Relaxed structures: P63/mmc MoTe2(0001) on Pnma MoO3(100)

4 cells of MoTe2(0001) on 3 of MoO3(100), with [11-20] along [010]; the film is strained by +4.0% and −4.7% in the plane and +0.5% along its normal. The learned potential PET-MAD placed the film on the substrate, for up to three pairs of terminations. DFT then relaxed up to 6 Å on each side of the interface, with the rest of the substrate held and the rest of the film rigid, and the same atoms of each slab alone.

The interface (34 Mo, 54 O and 32 Te atoms), relaxed in r2SCAN+rVV10:
120
Lattice="3.6869 0 0 0 11.7044 0 0 0 61.44" pbc="T T F"
O 0.919 0.112 6.867
O 0.919 4.014 6.867
O 0.919 7.915 6.867
Mo 0.919 0.282 8.523
Mo 0.919 4.184 8.523
Mo 0.919 8.085 8.523
O 0.918 2.015 8.74
O 0.918 5.917 8.74
O 0.918 9.818 8.74
O 2.762 3.886 9.064
O 2.762 7.787 9.064
O 2.762 11.689 9.064
O 0.917 0.001 10.901
O 0.917 3.903 10.901
O 0.917 7.804 10.901
O 2.76 1.88 11.201
O 2.76 5.781 11.201
O 2.76 9.682 11.201
Mo 2.764 3.609 11.429
Mo 2.764 7.511 11.429
Mo 2.764 11.412 11.429
O 2.765 3.767 13.094
O 2.765 7.669 13.094
O 2.765 11.57 13.094
O 0.922 1.817 13.688
O 0.922 5.718 13.688
O 0.922 9.62 13.688
Mo 0.922 1.651 15.354
Mo 0.922 5.553 15.354
Mo 0.922 9.454 15.354
O 0.922 3.819 15.577
O 0.922 7.721 15.577
O 0.922 11.622 15.577
O 2.765 1.95 15.885
O 2.765 5.852 15.885
O 2.765 9.753 15.885
O 0.922 1.951 17.705
O 0.922 5.852 17.705
O 0.922 9.754 17.705
O 2.765 0.082 18.013
O 2.765 3.984 18.013
O 2.765 7.885 18.013
Mo 2.765 2.25 18.236
Mo 2.765 6.152 18.236
Mo 2.765 10.053 18.236
O 2.765 2.085 19.902
O 2.765 5.986 19.902
O 2.765 9.888 19.902
O 0.922 0.134 20.497
O 0.922 4.035 20.497
O 0.922 7.937 20.497
Mo 0.925 0.302 22.157
Mo 0.925 4.205 22.156
Mo 0.917 8.101 22.16
O 0.925 2.031 22.384
O 0.921 5.936 22.384
O 0.92 9.83 22.387
O 2.769 3.914 22.682
O 2.76 7.811 22.704
O 2.768 11.702 22.687
O 0.93 3.894 24.509
O 0.908 7.79 24.534
O 0.927 11.691 24.495
O 2.769 1.884 24.762
O 2.761 5.778 24.875
O 2.764 9.691 24.896
Mo 2.777 3.618 25.036
Mo 2.773 11.446 25.03
Mo 2.745 7.528 25.072
O 2.797 3.703 26.71
O 2.716 7.686 26.741
O 2.785 11.693 26.689
Te 0.576 1.867 29.676
Te 2.412 4.82 29.713
Te 0.584 7.717 29.731
Te 2.413 10.617 29.724
Mo 2.419 0.934 31.487
Mo 0.571 3.858 31.494
Mo 2.424 6.794 31.534
Mo 0.573 9.705 31.531
Te 0.575 1.862 33.282
Te 2.416 4.777 33.299
Te 0.579 7.717 33.333
Te 2.416 10.659 33.311
Te 2.421 0.981 36.797
Te 0.577 3.907 36.797
Te 2.421 6.833 36.797
Te 0.577 9.759 36.797
Mo 0.577 1.92 38.598
Mo 2.42 4.846 38.598
Mo 0.577 7.772 38.598
Mo 2.42 10.698 38.598
Te 2.419 0.981 40.4
Te 0.576 3.907 40.4
Te 2.419 6.833 40.4
Te 0.576 9.759 40.4
Te 0.571 1.924 43.946
Te 2.414 4.85 43.946
Te 0.571 7.776 43.946
Te 2.414 10.702 43.946
Mo 2.414 0.985 45.747
Mo 0.57 3.911 45.747
Mo 2.414 6.837 45.747
Mo 0.57 9.763 45.747
Te 0.572 1.924 47.547
Te 2.416 4.85 47.547
Te 0.572 7.776 47.547
Te 2.416 10.702 47.547
Te 2.423 0.968 51.06
Te 0.58 3.894 51.06
Te 2.423 6.821 51.06
Te 0.58 9.747 51.06
Mo 0.578 1.905 52.858
Mo 2.421 4.831 52.858
Mo 0.578 7.758 52.858
Mo 2.421 10.684 52.858
Te 2.422 0.968 54.655
Te 0.578 3.894 54.655
Te 2.422 6.82 54.655
Te 0.578 9.746 54.655

The strained slab of P63/mmc MoTe2(0001) alone (16 Mo and 32 Te atoms), relaxed in r2SCAN+rVV10:
48
Lattice="3.6869 0 0 0 11.7044 0 0 0 38.4" pbc="T T F"
Te 0.568 1.893 6.715
Te 2.411 4.819 6.715
Te 0.568 7.745 6.715
Te 2.411 10.671 6.715
Mo 2.41 0.956 8.511
Mo 0.567 3.882 8.511
Mo 2.41 6.808 8.511
Mo 0.567 9.734 8.511
Te 0.568 1.892 10.31
Te 2.412 4.818 10.31
Te 0.568 7.744 10.31
Te 2.412 10.67 10.31
Te 2.407 0.942 13.827
Te 0.563 3.868 13.827
Te 2.407 6.794 13.827
Te 0.563 9.72 13.827
Mo 0.563 1.881 15.628
Mo 2.406 4.807 15.628
Mo 0.563 7.733 15.628
Mo 2.406 10.659 15.628
Te 2.405 0.942 17.43
Te 0.562 3.868 17.43
Te 2.405 6.794 17.43
Te 0.562 9.721 17.43
Te 0.557 1.885 20.976
Te 2.4 4.811 20.976
Te 0.557 7.737 20.976
Te 2.4 10.664 20.976
Mo 2.4 0.947 22.777
Mo 0.556 3.873 22.777
Mo 2.4 6.799 22.777
Mo 0.556 9.725 22.777
Te 0.558 1.885 24.578
Te 2.402 4.811 24.578
Te 0.558 7.737 24.578
Te 2.402 10.664 24.578
Te 2.409 0.93 28.091
Te 0.566 3.856 28.091
Te 2.409 6.782 28.091
Te 0.566 9.708 28.091
Mo 0.564 1.867 29.889
Mo 2.407 4.793 29.889
Mo 0.564 7.719 29.889
Mo 2.407 10.645 29.889
Te 2.408 0.93 31.685
Te 0.564 3.856 31.685
Te 2.408 6.782 31.685
Te 0.564 9.708 31.685
